Relaxed crystal structures

NaFe(SeO4)2 (C2/m), relaxed in r2SCAN:
{"group": "C2/m", "cell": {"a": 8.243, "b": 5.466, "c": 7.11, "beta": 91.7}, "sites": [["Na", "2a", 0, 0, 0], ["Fe", "2c", 0, 0, 0.5], ["Se", "4i", 0.3628, 0, 0.7259], ["O", "4i", 0.2359, 0, 0.5415], ["O", "4i", 0.2814, 0, 0.9283], ["O", "8j", 0.0195, 0.2537, 0.2929]]}

Na3FeO4 (Pmn21), relaxed in r2SCAN:
{"group": "Pmn2_1", "cell": {"a": 8.892, "b": 4.744, "c": 4.739}, "sites": [["Na", "4b", 0.25, 0.2509, 0.985], ["Na", "2a", 0.5, 0.7262, 1.0036], ["Fe", "2a", 0, 0.8187, 0.0517], ["O", "4b", 0.1851, 0.7324, 0.9667], ["O", "2a", 0, 0.1726, 1.0033], ["O", "2a", 0.5, 0.2261, 0.9063]]}

Na3VO4 (Pmn21), no spin, relaxed in r2SCAN:
{"group": "Pmn2_1", "cell": {"a": 7.03, "b": 6.078, "c": 5.503}, "sites": [["Na", "4b", 0.2444, 0.3258, 0.985], ["Na", "2a", 0.5, 0.8453, 0.9829], ["V", "2a", 0, 0.8236, -0.0034], ["O", "4b", 0.2019, 0.6904, 0.8975], ["O", "2a", 0, 0.0923, 0.8996], ["O", "2a", 0.5, 0.1804, 0.8065]]}

NaFe2O3 (P-1), relaxed in r2SCAN:
{"group": "P-1", "cell": {"a": 5.306, "b": 3.021, "c": 7.744, "alpha": 90.34, "beta": 90.64, "gamma": 91.29}, "sites": [["Na", "2i", 0.2494, 0.243, -0.0022], ["Fe", "2i", 0.416, 0.7502, 0.3282], ["Fe", "2i", 0.9153, 0.2741, 0.3393], ["O", "2i", 0.0872, 0.7442, 0.2105], ["O", "2i", 0.5874, 0.2557, 0.2], ["O", "2i", 0.2596, 0.2227, 0.5052]]}

Na5Fe3O8 (C2/m), relaxed in r2SCAN:
{"group": "C2/m", "cell": {"a": 10.466, "b": 6.137, "c": 5.499, "beta": 107.2}, "sites": [["Na", "2a", 0, 0, 0], ["Na", "4h", 0, 0.2433, 0.5], ["Na", "4i", 0.2512, 0, 0.4895], ["Fe", "2b", 0, 0.5, 0], ["Fe", "4e", 0.25, 0.25, 0], ["O", "4i", 0.8466, 0, 0.1932], ["O", "4i", 0.3796, 0, 0.2199], ["O", "8j", 0.1345, 0.2658, 0.1937]]}

Na2FeO3 (P-1), relaxed in r2SCAN:
{"group": "P-1", "cell": {"a": 5.534, "b": 5.205, "c": 5.552, "alpha": 72.11, "beta": 97.03, "gamma": 121.76}, "sites": [["Na", "1e", 0.5, 0.5, 0], ["Na", "1f", 0.5, 0, 0.5], ["Na", "2i", 0.1837, 0.3462, 0.4902], ["Fe", "2i", 0.8364, 0.1624, 0.0039], ["O", "2i", 0.1455, 0.0339, 0.2054], ["O", "2i", 0.1166, 0.5694, 0.8027], ["O", "2i", 0.4556, 0.1809, 0.7908]]}

Na2FeO3 (C2/c), relaxed in r2SCAN:
{"group": "C2/c", "cell": {"a": 9.617, "b": 6.708, "c": 5.217, "beta": 115.6}, "sites": [["Na", "8f", 0.3354, -0.0893, 0.4473], ["Fe", "4e", 0, 0.0921, 0.25], ["O", "4e", 0, 0.3551, 0.25], ["O", "8f", 0.1319, -0.0685, 0.5802]]}
